Relaxed surfaces of Rh2Ge3Se3 (R-3)

Miller indices refer to the conventional cell with roughly a = 12.1 Å, c = 14.9 Å. A slab's termination, or an adsorbate's site, needn't be the most stable one. Unless it was free, the lattice is the bulk crystal's, which may come from another functional.

A (10-11) slab (24 Ge, 16 Rh and 24 Se atoms), relaxed in r2SCAN with the first 32 atoms held:
64
Lattice="8.5891 0 0 -0.0305 8.5891 0 0 0 30.3138" pbc="T T F"
Se 8.538 1.276 11.506
Se 1.199 4.376 11.459
Ge 7.109 4.365 11.535
Ge 8.491 7.349 11.657
Rh 6.365 6.51 12.346
Rh 2.126 2.202 12.401
Rh 6.396 2.24 12.385
Rh 2.044 6.522 12.413
Ge 4.248 3.055 13.119
Ge 2.82 0.077 13.243
Se 5.505 0.06 13.308
Se 4.186 5.571 13.269
Ge 7.227 2.937 14.512
Se 1.154 3.088 14.537
Se 7.283 5.622 14.53
Ge 1.209 5.774 14.555
Ge 5.647 0.044 15.824
Se 2.962 0.062 15.759
Se 4.25 3.14 15.798
Ge 4.188 5.656 15.948
Rh 2.072 2.201 16.721
Rh 6.393 2.189 16.654
Rh 2.041 6.47 16.682
Rh 6.31 6.509 16.666
Ge 8.535 1.361 17.41
Ge 1.328 4.346 17.532
Se 7.238 4.334 17.608
Se 8.488 7.435 17.561
Se 5.434 1.34 18.796
Ge 2.917 1.491 18.848
Ge 5.489 7.25 18.808
Se 2.972 7.401 18.86
Se 3.031 0.025 7.128
Se 4.272 3.173 7.34
Ge 5.498 8.587 7.46
Ge 4.245 5.543 7.758
Rh 2.164 2.133 8.165
Rh 6.378 2.119 8.156
Rh 2.164 6.499 8.23
Rh 6.332 6.501 8.21
Ge 8.572 1.326 8.786
Ge 1.369 4.316 8.905
Se 7.338 4.295 8.926
Se 8.539 7.421 8.979
Se 5.447 1.329 10.208
Ge 2.911 1.469 10.253
Ge 5.5 7.262 10.262
Se 2.968 7.388 10.295
Se 8.481 1.276 20.107
Se 1.124 4.416 20.074
Ge 7.044 4.445 20.073
Ge 8.425 7.361 20.359
Rh 6.274 6.537 20.943
Rh 2.076 2.208 20.996
Rh 6.329 2.271 20.956
Rh 1.966 6.503 21.063
Ge 4.184 3.175 21.349
Ge 2.923 0.068 21.602
Se 4.125 5.477 21.826
Se 5.356 0.091 22.024
Ge 7.505 3.399 22.668
Se 7.235 5.687 23.228
Se 1.182 3.043 23.254
Ge 1.286 5.786 23.3

A (0001) slab (36 Ge, 24 Rh and 36 Se atoms), relaxed in r2SCAN:
96
Lattice="12.1253 0 0 -6.0626 10.5008 0 0 0 29.2842" pbc="T T F"
Se -3.736 9.953 7.238
Se 1.179 8.663 7.267
Se 0.607 5.221 7.377
Se 8.261 1.287 8.121
Se 6.873 6.535 8.148
Se 2.979 2.824 8.185
Rh 6.105 0.034 8.521
Rh -5.857 10.403 8.453
Rh 9.024 5.227 8.604
Rh 2.888 5.276 8.566
Ge 2.509 7.632 8.847
Ge -2.061 9.458 8.842
Ge -0.875 4.424 8.92
Ge 4.889 1.882 9.505
Ge 5.114 5.387 9.534
Ge 10.127 0.064 9.565
Ge 8.128 3.278 9.588
Ge 1.133 1.731 9.669
Ge 7.07 8.566 9.688
Ge 0.948 9.985 10.598
Ge 2.038 4.724 10.657
Ge -2.992 6.322 10.655
Rh 6.05 3.534 10.844
Rh 0.004 3.476 10.928
Rh -3.007 8.701 10.918
Rh 2.999 8.807 10.874
Se 2.976 0.736 11.094
Se 9.996 2.17 11.09
Se 5.186 7.576 11.082
Se -0.821 8.981 12.139
Se 6.884 1.587 12.176
Se 3.961 3.752 12.162
Se 7.324 5.214 12.166
Se -1.277 5.26 12.175
Se 2.133 6.758 12.154
Se 0.865 2.933 13.222
Se -3.929 8.275 13.213
Se 3.073 9.782 13.203
Rh 3.059 1.715 13.415
Rh 9.098 1.788 13.415
Rh 0.007 7.001 13.422
Rh 6.021 7.013 13.401
Ge 5.162 0.604 13.739
Ge 9.002 4.156 13.741
Ge 4.02 5.735 13.73
Ge -0.934 1.824 14.57
Ge 4.932 8.792 14.566
Ge -4.014 10.387 14.573
Ge 0.934 5.177 14.714
Ge -2.048 7.115 14.711
Ge 1.131 8.71 14.718
Ge 3.124 2.844 15.543
Ge 6.964 6.397 15.545
Ge 8.105 1.265 15.554
Rh 12.118 0 15.862
Rh 3.027 5.212 15.869
Rh 9.066 5.286 15.869
Rh 0.041 10.489 15.883
Se -0.865 4.068 16.062
Se 2.99 7.719 16.081
Se -2.134 9.226 16.071
Se 9.992 0.242 17.131
Se 1.277 1.74 17.109
Se 4.801 1.787 17.118
Se 8.165 3.249 17.122
Se 5.241 5.414 17.108
Se 6.883 8.521 17.146
Se 2.129 4.83 18.194
Se -2.976 6.265 18.191
Se 0.877 9.926 18.203
Rh -0.004 3.525 18.356
Rh 6.075 3.467 18.44
Rh 3.064 8.694 18.41
Rh -3.055 8.801 18.366
Ge 2.992 0.678 18.63
Ge 10.087 2.277 18.627
Ge 5.115 7.516 18.686
Ge -1.133 5.27 19.615
Ge -1.007 8.935 19.596
Ge 3.997 3.723 19.696
Ge 1.998 6.937 19.719
Ge 7.011 1.614 19.75
Ge 7.236 5.119 19.779
Ge 0.875 2.576 20.364
Ge -4.001 8.043 20.443
Ge 3.553 9.869 20.437
Rh 9.238 1.725 20.718
Rh 3.101 1.774 20.68
Rh 6.02 6.966 20.764
Rh -0.205 7.098 20.831
Se 5.252 0.466 21.136
Se 9.146 4.176 21.099
Se 3.864 5.714 21.163
Se -0.607 1.779 21.907
Se -2.327 7.548 22.046
Se 4.883 8.838 22.017

A (10-11) slab (24 Ge, 16 Rh and 24 Se atoms), relaxed in r2SCAN with the first 32 atoms held:
64
Lattice="8.5891 0 0 -0.0305 8.5891 0 0 0 30.3303" pbc="T T F"
Ge 7.258 2.907 11.475
Se 1.184 3.058 11.5
Se 7.313 5.592 11.493
Ge 1.24 5.743 11.518
Se 2.993 0.031 12.722
Ge 5.678 0.014 12.787
Se 4.281 3.11 12.761
Ge 4.219 5.626 12.911
Rh 6.423 2.158 13.617
Rh 2.071 6.44 13.645
Rh 6.341 6.479 13.629
Rh 2.103 2.17 13.684
Ge 8.565 1.331 14.373
Ge 1.358 4.315 14.495
Se 8.518 7.405 14.524
Se 7.268 4.304 14.571
Se 5.464 1.31 15.759
Ge 2.948 1.46 15.811
Ge 5.519 7.22 15.771
Se 3.003 7.37 15.823
Se 1.199 4.376 17.011
Se 8.538 1.276 17.058
Ge 7.109 4.365 17.087
Ge 8.491 7.349 17.209
Rh 6.396 2.24 17.937
Rh 6.365 6.51 17.898
Rh 2.126 2.202 17.953
Rh 2.044 6.522 17.965
Ge 4.248 3.055 18.671
Ge 2.82 0.077 18.795
Se 4.186 5.571 18.821
Se 5.505 0.06 18.86
Se 5.567 1.457 7.02
Ge 5.636 7.318 7.047
Se 2.958 7.415 7.153
Ge 3.323 1.142 7.629
Se 1.11 4.395 8.307
Se 8.555 1.224 8.507
Ge 7.27 4.411 8.731
Ge 8.479 7.497 8.968
Rh 6.403 2.277 9.329
Rh 6.343 6.576 9.258
Rh 2.142 2.218 9.358
Rh 2 6.543 9.393
Ge 4.263 3.119 10.059
Ge 2.814 0.06 10.246
Se 5.492 0.076 10.246
Se 4.184 5.604 10.188
Ge 7.207 2.988 20.034
Se 1.133 3.106 20.042
Se 7.244 5.649 20.092
Ge 1.208 5.778 20.098
Se 4.262 3.147 21.344
Ge 5.652 0.037 21.41
Se 3.029 0.058 21.407
Ge 4.206 5.643 21.513
Rh 2.025 2.248 22.11
Rh 6.445 2.237 22.112
Rh 6.391 6.445 22.144
Rh 2.015 6.452 22.17
Ge 8.549 1.282 22.574
Ge 1.193 4.323 22.879
Se 8.51 7.494 22.987
Se 7.271 4.321 23.189

A (31-42) slab (48 Ge, 32 Rh and 48 Se atoms), relaxed in r2SCAN:
128
Lattice="8.5891 0 0 0.122 27.1898 0 0 0 27.2772" pbc="T T F"
Ge 8.576 2.765 7.446
Rh 2.051 2.657 8.414
Rh 6.516 2.696 8.438
Se 5.69 20.316 9.03
Se 8.688 24.666 8.961
Se 7.312 6.633 9.074
Ge 1.296 6.735 9.051
Se 4.26 2.07 9.332
Ge 4.361 11.069 9.315
Se 1.198 9.95 9.404
Se 3.261 23.579 9.435
Se 4.368 8.646 9.575
Ge 3.393 20.157 9.632
Ge 1.282 0.866 9.73
Rh 2.247 12.134 9.7
Rh 6.445 12.172 9.698
Se 5.656 14.64 9.68
Rh 2.212 25.806 9.725
Se 7.358 0.96 9.832
Se 3.096 17.811 9.833
Rh 6.594 25.84 9.758
Se 1.3 4.331 9.948
Ge 7.438 10.086 9.92
Ge 3.315 14.261 9.933
Ge 5.777 17.749 9.909
Ge 5.59 23.755 9.929
Ge 7.3 4.301 9.994
Se 8.64 13.297 10.059
Ge 8.667 22.484 10.094
Ge 4.405 26.768 10.149
Rh 2.19 8.105 10.881
Rh 6.514 8.18 10.932
Rh 2.229 21.768 10.911
Rh 6.525 21.852 10.922
Se 0.077 16.526 11.478
Ge 4.35 3.107 11.678
Ge 0.075 7.664 11.908
Ge 2.925 12.014 11.938
Se 5.603 12.014 11.937
Ge 1.533 25.738 11.955
Se 7.484 25.689 12.007
Se 4.382 21.254 12.131
Se 1.24 1.783 12.196
Ge 3.052 6.346 12.247
Se 3.177 15.375 12.178
Ge 5.742 15.458 12.201
Rh 6.506 17.719 12.216
Ge 7.32 1.867 12.325
Rh 2.225 4.088 12.289
Rh 6.49 4.098 12.264
Rh 2.198 17.712 12.258
Ge 1.362 19.956 12.307
Se 5.553 6.437 12.433
Ge 8.637 14.112 12.407
Se 7.466 20.01 12.42
Se 4.347 0.559 12.495
Ge 5.74 9.598 12.721
Se 3.084 9.659 12.663
Ge 4.377 18.63 12.736
Se 1.356 23.314 12.652
Ge 7.306 23.259 12.752
Se 0.046 5.222 12.922
Rh 2.174 13.584 13.582
Rh 6.514 13.649 13.557
Rh 6.506 0.049 13.695
Rh 2.288 27.174 13.72
Se 0.045 8.411 14.355
Ge 1.497 17.564 14.526
Ge 4.425 22.194 14.541
Ge 2.94 4.036 14.556
Se 5.596 3.974 14.615
Se 7.447 17.509 14.625
Se 3.128 7.196 14.845
Se 4.334 13.074 14.782
Se 1.337 20.813 14.857
Ge 0.166 26.711 14.87
Ge 5.629 7.287 15.03
Rh 2.191 9.536 15.013
Rh 6.456 9.545 14.988
Ge 1.361 11.767 14.952
Ge 7.44 20.867 14.97
Rh 6.605 23.111 15.019
Se 7.441 11.85 15.081
Se 4.421 19.569 15.147
Rh 2.296 23.104 15.061
Ge 3.06 25.366 15.076
Se 5.626 25.448 15.099
Se 3.078 1.619 15.34
Ge 5.755 1.619 15.339
Se 1.318 15.134 15.271
Ge 7.27 15.085 15.322
Ge 8.606 5.969 15.369
Ge 4.331 10.526 15.599
Se 0.137 24.297 15.8
Rh 2.166 5.454 16.345
Rh 6.49 5.529 16.396
Rh 2.277 18.972 16.355
Rh 6.573 19.056 16.366
Ge 4.397 14.055 17.128
Se 0.04 0.336 17.219
Ge 0.136 18.339 17.184
Ge 1.381 9.332 17.283
Se 7.381 9.302 17.329
Ge 3.212 17.068 17.349
Ge 5.488 26.562 17.344
Ge 1.242 3.547 17.357
Se 1.322 12.674 17.445
Se 5.707 23.012 17.444
Ge 3.025 23.074 17.368
Ge 7.398 12.768 17.547
Rh 2.208 14.983 17.519
Rh 2.236 1.461 17.579
Rh 6.433 1.5 17.577
Rh 6.59 15.017 17.553
Ge 5.409 20.666 17.645
Se 3.147 26.184 17.597
Se 4.312 4.987 17.702
Se 5.542 17.244 17.842
Se 7.483 3.683 17.873
Se 4.421 11.564 17.945
Ge 4.32 2.565 17.962
Ge 7.384 6.899 18.226
Se 1.369 7.001 18.203
Se 3.112 20.507 18.247
Se 0.114 16.157 18.316
Rh 2.165 10.937 18.839
Rh 6.63 10.976 18.863
Ge 0.105 10.869 19.831

A (10-14) slab (36 Ge, 24 Rh and 36 Se atoms), relaxed in r2SCAN:
96
Lattice="12.1253 0 0 0 14.8592 0 0 0 25.11" pbc="T T F"
Ge 7.657 10.16 7.286
Se 3.648 7.406 7.386
Rh 0.065 8.54 7.493
Rh 5.918 8.66 7.543
Se 11.283 3.554 7.842
Se 9.085 6.086 7.899
Ge 11.266 10.498 8.311
Se 1.919 1.532 8.622
Ge 9.247 13.394 8.589
Ge 2.12 8.941 8.656
Se 11 0.151 8.904
Se 0.812 12.123 8.865
Se 7.425 0.029 8.997
Ge 7.23 7.382 9.004
Rh 9.06 11.035 9.018
Rh 9.109 3.851 9.1
Ge 10.946 7.338 9.111
Se 5.152 2.515 9.2
Rh 2.969 3.729 9.16
Ge 0.734 4.572 9.197
Rh 3.049 11.105 9.223
Ge 5.129 9.923 9.34
Ge 3.97 5.902 9.445
Se 3.914 13.423 9.47
Ge 9.247 1.627 10.079
Ge 6.917 4.026 10.108
Se 9.122 8.83 10.107
Se 6.911 11.353 10.337
Ge 2.111 0.108 10.525
Se 2.113 7.44 10.608
Rh 6.04 6.204 10.751
Rh 12.072 6.15 10.834
Rh 0.045 13.627 10.776
Rh 6.057 13.652 10.806
Ge 10.026 4.933 10.95
Se 9.989 12.412 11.076
Ge 5.116 0.97 11.317
Se 5.219 8.456 11.427
Ge 2.987 3.411 11.456
Se 3.017 10.961 11.59
Ge 8.108 14.035 12.008
Se 8.149 6.4 12.071
Se 6.924 2.463 12.276
Ge 11.237 0.116 12.51
Rh 3.061 1.277 12.503
Rh 9.142 1.258 12.493
Se 4.777 5.037 12.517
Ge 1.079 12.336 12.485
Se 1.286 4.928 12.593
Rh 3.001 8.688 12.607
Rh 9.046 8.707 12.617
Ge 6.951 9.848 12.6
Ge 4.984 12.488 12.625
Se 11.264 7.501 12.834
Se 10.039 3.565 13.04
Ge 10.08 10.789 13.102
Se 3.046 13.863 13.52
Se 0.844 1.509 13.683
Ge 3.075 6.553 13.654
Ge 0.946 8.995 13.793
Se 8.199 12.412 14.034
Ge 8.162 5.031 14.16
Rh 6.116 3.815 14.276
Rh 0.005 11.173 14.304
Rh 6.017 11.197 14.334
Rh 0.023 3.76 14.359
Se 3.949 2.525 14.502
Ge 3.952 9.857 14.585
Se 11.277 13.471 14.773
Se 9.066 1.135 15.003
Ge 11.271 5.939 15.002
Ge 8.941 8.338 15.031
Se 2.149 11.401 15.64
Ge 2.092 4.063 15.665
Ge 0.933 0.042 15.77
Ge 5.328 5.392 15.913
Se 0.911 7.45 15.91
Rh 3.013 13.719 15.887
Ge 7.242 2.627 15.999
Rh 9.079 6.114 16.01
Rh 3.093 6.236 15.95
Ge 10.958 2.583 16.106
Se 10.763 9.936 16.113
Rh 9.128 13.789 16.092
Se 7.188 9.814 16.206
Se 5.25 12.701 16.245
Ge 3.942 1.024 16.454
Se 4.144 8.432 16.488
Ge 8.941 11.43 16.521
Ge 6.922 14.326 16.799
Se 9.103 3.878 17.211
Se 6.905 6.411 17.268
Rh 0.144 1.304 17.567
Rh 5.997 1.425 17.617
Se 2.415 2.559 17.724
Ge 10.531 14.664 17.824

A (10-11) slab (48 Ge, 32 Rh and 48 Se atoms), relaxed in r2SCAN:
128
Lattice="8.5891 0 0 0.061 17.1781 0 0 0 31.582" pbc="T T F"
Se 1.43 3.014 7.004
Ge 7.305 2.915 7.055
Se 7.389 5.585 7.152
Ge 1.116 5.267 7.611
Se 4.383 7.422 8.276
Se 4.443 15.993 8.413
Se 1.212 8.684 8.521
Se 1.266 17.145 8.543
Ge 4.399 1.306 8.714
Ge 4.391 9.865 8.716
Ge 7.46 0.045 8.988
Ge 7.444 8.679 8.996
Rh 2.264 2.158 9.291
Rh 6.565 2.195 9.263
Rh 2.212 6.443 9.326
Rh 6.529 6.545 9.39
Rh 2.272 10.721 9.436
Rh 6.465 10.73 9.476
Rh 2.309 15.076 9.459
Rh 6.517 15.15 9.488
Ge 3.106 4.309 10.027
Se 0.073 11.718 10.146
Ge 3.102 12.897 10.11
Se 0.068 3.087 10.224
Se 5.591 4.362 10.18
Ge 0.054 5.792 10.242
Se 5.594 12.968 10.25
Ge 0.121 14.334 10.177
Ge 2.859 1.303 11.444
Se 5.561 1.23 11.509
Ge 5.721 7.301 11.514
Se 3.075 7.373 11.468
Ge 2.958 9.903 11.503
Se 3.098 15.936 11.511
Se 5.61 9.826 11.554
Ge 5.757 15.913 11.576
Ge 0.012 2.904 12.749
Se 3.124 4.291 12.725
Se 0.052 5.59 12.734
Ge 0.058 11.515 12.724
Se 0.086 14.184 12.712
Se 3.165 12.886 12.787
Ge 5.638 4.344 12.885
Ge 5.68 12.936 12.922
Rh 2.152 2.148 13.592
Rh 6.479 2.219 13.619
Rh 6.456 6.486 13.641
Rh 2.186 10.749 13.624
Rh 6.526 10.815 13.641
Rh 2.193 6.478 13.669
Rh 2.223 15.061 13.696
Rh 6.502 15.075 13.674
Ge 1.323 0.013 14.371
Ge 1.358 8.607 14.371
Se 7.403 0.045 14.534
Ge 4.337 7.215 14.49
Se 7.433 8.627 14.525
Ge 4.372 15.785 14.526
Se 4.301 1.303 14.557
Se 4.342 9.897 14.582
Se 1.315 3.115 15.732
Ge 7.233 3.046 15.756
Ge 1.473 5.639 15.804
Se 7.393 5.561 15.822
Ge 7.269 11.63 15.778
Se 1.349 11.709 15.76
Ge 1.509 14.223 15.826
Se 7.426 14.155 15.85
Se 1.278 0.046 17.048
Se 4.399 7.372 17
Se 4.44 15.966 17.025
Ge 4.37 1.485 17.056
Se 1.308 8.642 17.057
Ge 4.405 10.055 17.092
Ge 7.358 0.078 17.211
Ge 7.384 8.662 17.211
Rh 2.239 2.194 17.908
Rh 6.519 2.208 17.886
Rh 2.215 6.454 17.941
Rh 2.286 10.784 17.941
Rh 6.549 10.792 17.913
Rh 6.555 6.52 17.958
Rh 2.263 15.05 17.963
Rh 6.59 15.121 17.99
Ge 3.062 4.333 18.66
Ge 3.104 12.925 18.697
Se 5.577 4.383 18.795
Se 0.101 11.679 18.848
Ge 0.14 14.365 18.833
Se 0.067 3.085 18.87
Ge 0.094 5.754 18.858
Se 5.617 12.979 18.857
Ge 2.984 1.357 20.006
Se 3.131 7.443 20.028
Se 5.644 1.333 20.071
Ge 5.783 7.366 20.079
Se 5.666 9.897 20.114
Ge 3.021 9.968 20.068
Se 3.181 16.04 20.073
Ge 5.883 15.966 20.138
Se 3.147 4.302 21.332
Ge 0.099 11.478 21.34
Ge 0.031 2.936 21.405
Se 0.08 5.551 21.436
Se 3.151 12.907 21.402
Se 0.085 14.182 21.358
Ge 5.64 4.372 21.472
Ge 5.636 12.96 21.555
Rh 2.224 2.119 22.094
Rh 6.433 2.193 22.123
Rh 2.277 6.539 22.106
Rh 6.47 6.548 22.146
Rh 2.213 10.724 22.192
Rh 6.53 10.826 22.256
Rh 2.177 15.074 22.319
Rh 6.478 15.112 22.291
Ge 1.22 0.047 22.594
Ge 1.298 8.59 22.586
Ge 4.351 7.404 22.866
Ge 4.343 15.963 22.868
Se 7.476 0.125 23.039
Se 7.53 8.586 23.061
Se 4.298 1.276 23.169
Se 4.358 9.847 23.306
Ge 7.625 12.002 23.971
Se 1.353 11.684 24.43
Ge 1.437 14.354 24.527
Se 7.312 14.255 24.578
